Relaxed crystal structures

Lu2O3 (C2/m), relaxed in r2SCAN:
{"group": "C2/m", "cell": {"a": 13.755, "b": 3.387, "c": 8.413, "beta": 100.39}, "sites": [["Lu", "4i", 0.1352, 0, 0.4867], ["Lu", "4i", 0.1914, 0, 0.1374], ["Lu", "4i", 0.4678, 0, 0.1853], ["O", "2a", 0, 0, 0], ["O", "4i", 0.0305, 0, 0.657], ["O", "4i", 0.292, 0, 0.3779], ["O", "4i", 0.3257, 0, 0.0323], ["O", "4i", 0.3727, 0, 0.7194]]}

LuMoO4 (P2/c), relaxed in r2SCAN:
{"group": "P2/c", "cell": {"a": 5.031, "b": 5.352, "c": 5.222, "beta": 95.74}, "sites": [["Lu", "2e", 0, 0.2407, 0.25], ["Mo", "2f", 0.5, 0.7034, 0.25], ["O", "4g", 0.2443, 0.0824, 0.5987], ["O", "4g", 0.2597, 0.4368, 0.9762]]}

ScMoO4 (P-1), no spin, relaxed in r2SCAN:
{"group": "P-1", "cell": {"a": 4.822, "b": 5.593, "c": 5.121, "alpha": 88.34, "beta": 94.71, "gamma": 91.39}, "sites": [["Sc", "2i", 0.5099, 0.6605, 0.232], ["Mo", "2i", -0.0178, 0.1386, 0.2837], ["O", "2i", 0.2459, 0.8703, 0.4273], ["O", "2i", 0.2018, 0.1089, 0.9209], ["O", "2i", 0.2511, 0.3586, 0.3913], ["O", "2i", 0.7283, 0.3725, 0.1087]]}
